Relaxed structures: Pna21 ZnCl2(110) on Fd-3m ZnGa2O4(111)

1 cell of ZnCl2(110) on 2 of ZnGa2O4(111), with [001] along [1-10]; the film is strained by +3.4% and −2.8% in the plane and +0.1% along its normal. The learned potential PET-MAD placed the film on the substrate, for up to three pairs of terminations. DFT then relaxed up to 6 Å on each side of the interface, with the rest of the substrate held and the rest of the film rigid, and the same atoms of each slab alone.

The interface (32 Cl, 32 Ga, 64 O and 32 Zn atoms), relaxed in r2SCAN+rVV10:
160
Lattice="-2.9424 5.0964 0 -8.8272 -5.0964 0 0 0 53.76" pbc="T T F"
Ga -5.886 3.393 7.453
Zn -5.973 -3.449 8.153
Zn -2.861 1.744 8.187
O -2.982 -0.127 8.297
O -7.248 2.604 8.315
O -4.54 2.577 8.306
O -10.18 -2.481 8.515
O -7.443 -2.467 8.472
O -8.798 -0.116 8.474
O -5.845 0.022 8.622
O -0.044 -0.025 8.605
Ga -7.383 -0.867 9.446
Ga -8.789 -3.37 9.464
Ga -10.254 -0.83 9.462
Ga -4.491 -0.826 9.649
Ga -5.906 1.618 9.649
Ga -4.317 4.302 9.678
O -2.935 -1.694 10.496
O -8.808 -1.688 10.603
O -7.503 -4.332 10.741
O -5.855 -1.556 10.778
O -7.217 0.804 10.78
O -4.504 0.796 10.757
O -1.366 0.766 10.781
O -2.961 3.531 10.782
Zn -5.932 -3.425 11.408
Zn -2.898 1.725 11.443
Ga -8.792 -5.076 11.984
Ga -5.921 -0.02 12.01
Zn -8.835 -1.703 12.531
Zn -2.934 -1.694 12.589
O -8.827 -3.553 13.26
O -10.433 -0.772 13.26
O -7.222 -0.772 13.26
O -4.548 -0.772 13.26
O -1.337 -0.772 13.26
O -5.885 1.544 13.26
O -5.885 -3.398 13.37
O -2.942 1.699 13.37
Ga -7.356 -4.247 14.406
Ga -5.885 -1.699 14.406
Ga -7.356 0.849 14.406
Ga -4.414 0.849 14.406
Ga -1.471 0.849 14.406
Ga -2.942 3.398 14.406
O -5.885 0 15.443
O 0 0 15.443
O -7.222 -2.626 15.553
O -4.548 -2.626 15.553
O -8.827 0.155 15.553
O -2.942 0.155 15.553
O -4.279 2.471 15.553
O -1.606 2.471 15.553
Zn -8.827 -1.699 16.208
Zn -2.942 -1.699 16.208
Ga -5.885 -3.398 16.809
Ga -2.942 1.699 16.809
Zn -5.885 0 17.409
Zn 0 0 17.409
O -7.222 -4.169 18.065
O -5.885 -1.854 18.065
O -7.49 0.927 18.065
O -4.279 0.927 18.065
O -1.605 0.927 18.065
O -2.942 3.243 18.065
O -8.827 -1.699 18.175
O -2.942 -1.699 18.175
Ga -7.356 -2.548 19.211
Ga -4.414 -2.548 19.211
Ga -8.827 0 19.211
Ga -2.942 0 19.211
Ga -4.414 2.548 19.211
Ga -1.471 2.548 19.211
O -5.885 -3.398 20.248
O -2.942 1.699 20.248
O -8.827 -3.243 20.358
O -10.164 -0.927 20.358
O -7.49 -0.927 20.358
O -4.279 -0.927 20.358
O -1.605 -0.927 20.358
O -5.885 1.854 20.358
Zn -5.888 -0.001 21.022
Zn -11.767 -0.001 21.061
Ga -8.843 -1.714 21.616
Ga -2.928 -1.681 21.599
Zn -8.844 1.687 22.186
Zn -2.927 1.706 22.199
O -4.307 -2.464 22.835
O -8.844 -0.152 22.839
O -4.536 2.624 22.839
O -10.163 -2.492 22.873
O -7.475 -2.482 22.864
O -2.931 -0.141 22.852
O -5.894 0.006 23.032
O -2.948 5.078 23.043
Ga -7.425 -0.863 23.974
Ga -4.356 -0.847 23.989
Ga -5.884 1.76 23.954
Ga -8.832 -3.399 24.081
Ga -10.288 -0.89 24.071
Ga -4.418 4.226 24.084
O -8.805 -1.705 25.007
O -5.902 3.38 24.989
O -5.855 -1.489 25.24
O -10.418 0.739 25.19
O -1.332 0.745 25.239
O -7.29 0.792 25.165
O -4.521 0.789 25.177
O -2.945 3.5 25.217
Zn -5.956 -3.363 25.706
Zn -2.893 1.691 25.791
Ga -5.91 0.088 26.199
Zn -2.92 5.047 26.471
Cl -7.127 -2.584 27.752
Cl -5.995 1.533 27.84
Cl -2.598 1.34 28.208
Cl -11.507 -0.324 28.722
Cl -4.577 -1.329 29.601
Zn -6.137 -3.054 29.678
Zn -5.851 0.477 29.91
Zn -2.935 2.808 29.892
Cl -8.062 0.033 30.001
Cl -4.824 2.098 31.046
Cl -7.362 -2.923 31.592
Cl -10.687 -1.709 31.905
Cl -4.317 -1.2 32.842
Zn -5.809 -2.874 33.23
Cl -7.594 0.268 33.288
Cl -1.219 0.555 34.009
Zn -2.258 2.578 34.061
Zn -2.724 -1.092 34.45
Cl -4.433 2.091 34.505
Cl -6.88 -2.721 35.226
Zn -7.995 -0.741 35.282
Cl -10.185 -1.196 35.672
Cl -3.714 -0.849 36.477
Cl -7.116 0.587 36.9
Cl -0.637 0.925 37.707
Zn -2.129 -0.749 38.095
Cl -3.914 2.392 38.153
Cl -6.366 -2.417 38.873
Zn -7.406 -0.394 38.925
Zn -7.871 -4.064 39.315
Cl -9.58 -0.881 39.37
Cl -3.2 -0.596 40.09
Zn -4.315 1.384 40.147
Cl -6.505 0.928 40.537
Cl -8.927 -3.9 41.325
Cl -3.552 2.641 41.887
Cl -5.862 -2.115 42.524
Zn -7.328 -3.722 42.932
Cl -9.085 -0.599 43.076
Zn -4.128 1.574 43.831
Cl -2.999 -0.388 43.868
Cl -6.238 1.181 44.329
Zn -9.946 -2.055 44.473
Zn -4.572 -1.974 44.49
Cl -8.546 -3.716 44.879
Cl -3.082 2.948 45.42
Cl -5.721 -1.909 46.288

The strained slab of Pna21 ZnCl2(110) alone (32 Cl and 16 Zn atoms), relaxed in r2SCAN+rVV10:
48
Lattice="-2.9424 5.0964 0 -8.8272 -5.0964 0 0 0 33.6" pbc="T T F"
Cl -4.996 1.921 7.291
Cl -7.569 -3.252 7.911
Cl -2.039 3.441 8.607
Zn -5.523 0.747 8.994
Zn -9.414 -3.256 9.082
Cl -4.542 -1.343 9.151
Cl -7.702 0.149 9.544
Zn -5.93 -3.023 9.556
Cl -1.569 0.303 10.314
Zn -3.391 3.385 10.457
Cl -4.818 1.787 10.996
Cl -7.235 -2.93 11.449
Cl -10.633 -1.494 12.112
Cl -4.333 -1.218 12.863
Zn -5.825 -2.892 13.251
Cl -7.61 0.249 13.309
Cl -1.235 0.536 14.03
Zn -2.275 2.56 14.082
Zn -2.74 -1.111 14.471
Cl -4.449 2.072 14.526
Cl -6.896 -2.739 15.247
Zn -8.011 -0.759 15.303
Cl -10.201 -1.215 15.693
Cl -3.73 -0.867 16.498
Cl -7.132 0.569 16.921
Cl -0.654 0.906 17.728
Zn -2.145 -0.768 18.116
Cl -3.93 2.374 18.174
Cl -6.383 -2.435 18.894
Zn -7.422 -0.412 18.946
Zn -7.888 -4.083 19.336
Cl -9.596 -0.9 19.391
Cl -3.216 -0.615 20.111
Zn -4.331 1.365 20.168
Cl -6.521 0.91 20.558
Cl -8.944 -3.919 21.346
Cl -3.569 2.623 21.908
Cl -5.879 -2.134 22.545
Zn -7.344 -3.741 22.953
Cl -9.101 -0.618 23.097
Cl -3.015 -0.406 23.889
Zn -4.144 1.555 23.852
Cl -6.255 1.163 24.35
Zn -9.962 -2.073 24.494
Zn -4.588 -1.993 24.511
Cl -8.563 -3.734 24.9
Cl -3.099 2.93 25.441
Cl -5.737 -1.928 26.309

The interface (32 Cl, 32 Ga, 64 O and 32 Zn atoms), relaxed in r2SCAN+rVV10:
160
Lattice="-2.9424 5.0964 0 -8.8272 -5.0964 0 0 0 53.76" pbc="T T F"
Ga -5.886 3.393 6.839
Zn -5.973 -3.449 7.54
Zn -2.861 1.744 7.573
O -2.982 -0.127 7.684
O -7.248 2.604 7.701
O -4.54 2.577 7.692
O -10.18 -2.481 7.902
O -7.443 -2.467 7.858
O -8.798 -0.116 7.86
O -5.845 0.022 8.008
O -0.044 -0.025 7.992
Ga -7.383 -0.867 8.832
Ga -10.254 -0.83 8.848
Ga -8.789 -3.37 8.851
Ga -4.491 -0.826 9.036
Ga -5.906 1.618 9.036
Ga -4.317 4.302 9.064
O -2.935 -1.694 9.883
O -8.808 -1.688 9.989
O -7.503 -4.332 10.128
O -4.504 0.796 10.143
O -5.855 -1.556 10.165
O -7.217 0.804 10.166
O -1.366 0.766 10.167
O -2.961 3.531 10.168
Zn -5.932 -3.425 10.794
Zn -2.898 1.725 10.829
Ga -8.792 -5.076 11.37
Ga -5.921 -0.02 11.396
Zn -8.835 -1.703 11.918
Zn -2.934 -1.694 11.976
O -8.827 -3.553 12.646
O -10.433 -0.772 12.646
O -7.222 -0.772 12.646
O -4.548 -0.772 12.646
O -1.337 -0.772 12.646
O -5.885 1.544 12.646
O -5.885 -3.398 12.756
O -2.942 1.699 12.756
Ga -7.356 -4.247 13.793
Ga -5.885 -1.699 13.793
Ga -7.356 0.849 13.793
Ga -4.414 0.849 13.793
Ga -1.471 0.849 13.793
Ga -2.942 3.398 13.793
O -5.885 0 14.829
O 0 0 14.829
O -7.222 -2.626 14.939
O -4.548 -2.626 14.939
O -8.827 0.155 14.939
O -2.942 0.155 14.939
O -4.279 2.471 14.939
O -1.606 2.471 14.939
Zn -8.827 -1.699 15.595
Zn -2.942 -1.699 15.595
Ga -5.885 -3.398 16.195
Ga -2.942 1.699 16.195
Zn -5.885 0 16.796
Zn 0 0 16.796
O -7.222 -4.169 17.451
O -5.885 -1.854 17.451
O -7.49 0.927 17.451
O -4.279 0.927 17.451
O -1.605 0.927 17.451
O -2.942 3.243 17.451
O -8.827 -1.699 17.561
O -2.942 -1.699 17.561
Ga -7.356 -2.548 18.598
Ga -4.414 -2.548 18.598
Ga -8.827 0 18.598
Ga -2.942 0 18.598
Ga -4.414 2.548 18.598
Ga -1.471 2.548 18.598
O -5.885 -3.398 19.634
O -2.942 1.699 19.634
O -8.827 -3.243 19.744
O -10.164 -0.927 19.744
O -7.49 -0.927 19.744
O -4.279 -0.927 19.744
O -1.605 -0.927 19.744
O -5.885 1.854 19.744
Zn -5.892 -0.004 20.405
Zn -8.821 -5.093 20.471
Ga -8.864 -1.718 21.019
Ga -2.911 -1.676 20.986
Zn -5.932 -3.419 21.556
Zn -2.896 1.727 21.586
O -7.472 -2.467 22.245
O -4.322 -2.486 22.234
O -8.825 -0.136 22.233
O -2.956 -0.14 22.233
O -4.544 2.61 22.227
O -10.153 -2.462 22.281
O -0.01 -0.002 22.416
O -5.887 -0.007 22.455
Ga -7.442 -0.883 23.33
Ga -4.346 -0.867 23.347
Ga -5.874 1.772 23.33
Ga -8.849 -3.414 23.547
Ga -10.328 -0.852 23.545
Ga -1.45 -0.833 23.54
O -8.782 -1.666 24.43
O -2.982 -1.722 24.386
O -7.472 -4.309 24.529
O -1.381 0.772 24.548
O -2.967 3.522 24.548
O -7.228 0.807 24.604
O -4.539 0.786 24.629
Zn -5.943 -3.416 24.744
O -5.858 -1.543 24.68
Zn -2.886 1.736 24.758
Ga -5.896 0.034 25.55
Cl -6.042 0.313 27.774
Cl -9.476 -1.69 28.167
Zn -7.354 -1.252 28.74
Cl -6.218 -3.232 28.765
Cl -3.653 1.658 29.647
Zn -1.435 2.207 29.875
Cl -0.436 0.136 29.995
Zn -4.679 3.478 30.383
Zn -8.155 1.655 30.765
Cl -7.111 -0.334 30.873
Cl -3.79 -1.632 31.165
Cl -10.114 -1.946 31.963
Cl -6.744 -3.384 32.453
Cl -4.327 1.385 33.223
Zn -2.131 1.839 33.611
Cl -1.017 -0.141 33.669
Cl -7.396 -0.421 34.389
Zn -8.628 1.491 34.441
Zn -5.217 0.059 34.831
Cl -4.176 -1.967 34.886
Cl -1.728 2.843 35.606
Zn -2.886 4.799 35.663
Cl -7.281 -3.725 36.053
Cl -4.933 1.037 36.858
Cl -1.533 -0.395 37.281
Cl -8.007 -0.74 38.087
Cl -4.697 -2.265 38.533
Zn -5.811 -0.286 38.475
Cl -2.248 2.551 39.254
Zn -3.481 4.462 39.305
Zn -8.896 -2.066 39.695
Cl -7.856 -4.091 39.75
Cl -5.408 0.718 40.471
Zn -6.565 2.674 40.527
Cl -2.133 -0.753 40.917
Cl -8.588 -1.035 41.68
Cl -5.145 -2.477 42.202
Cl -2.765 2.373 43.005
Cl -8.225 -4.32 43.29
Zn -9.299 -2.365 43.395
Zn -3.66 0.66 44.003
Cl -5.853 0.411 44.282
Zn -7.218 2.265 44.282
Cl -2.698 -1.189 44.718
Cl -9.002 -1.295 45.327
Zn -10.433 0.51 45.503
Cl -5.845 -2.923 45.846
Cl -0.326 0.424 46.837

The strained slab of Pna21 ZnCl2(110) alone (32 Cl and 16 Zn atoms), relaxed in r2SCAN+rVV10:
48
Lattice="-2.9424 5.0964 0 -8.8272 -5.0964 0 0 0 33.6" pbc="T T F"
Cl -6.341 0.48 7.032
Cl -9.465 -1.528 8.04
Zn -7.21 -0.939 8.367
Cl -6.345 -3.07 8.546
Cl -3.703 1.696 9.19
Cl -0.548 0.146 9.632
Zn -1.492 2.247 9.595
Zn -4.789 3.461 9.911
Zn -8.2 1.747 10.464
Cl -7.049 -0.159 10.585
Cl -3.802 -1.537 10.858
Cl -10.185 -1.912 11.676
Cl -6.765 -3.299 12.188
Cl -4.362 1.436 12.954
Zn -2.167 1.89 13.341
Cl -1.053 -0.089 13.4
Cl -7.431 -0.37 14.12
Zn -8.664 1.542 14.172
Cl -4.212 -1.915 14.616
Zn -5.252 0.11 14.561
Cl -1.764 2.894 15.337
Zn -2.921 4.85 15.394
Cl -7.316 -3.674 15.783
Cl -4.968 1.089 16.588
Cl -1.568 -0.343 17.011
Cl -8.042 -0.689 17.818
Zn -5.847 -0.234 18.206
Cl -4.732 -2.214 18.264
Cl -2.284 2.602 18.984
Zn -3.516 4.514 19.036
Zn -8.932 -2.015 19.426
Cl -7.892 -4.04 19.481
Cl -5.444 0.77 20.202
Zn -6.601 2.725 20.258
Cl -2.169 -0.702 20.648
Cl -8.624 -0.983 21.411
Cl -5.181 -2.425 21.933
Cl -2.801 2.424 22.736
Cl -8.261 -4.269 23.021
Zn -9.335 -2.314 23.126
Zn -3.695 0.711 23.734
Cl -5.889 0.463 24.013
Zn -7.254 2.317 24.012
Cl -2.733 -1.137 24.448
Cl -9.038 -1.244 25.057
Zn -10.468 0.562 25.234
Cl -5.881 -2.872 25.577
Cl -0.362 0.475 26.568
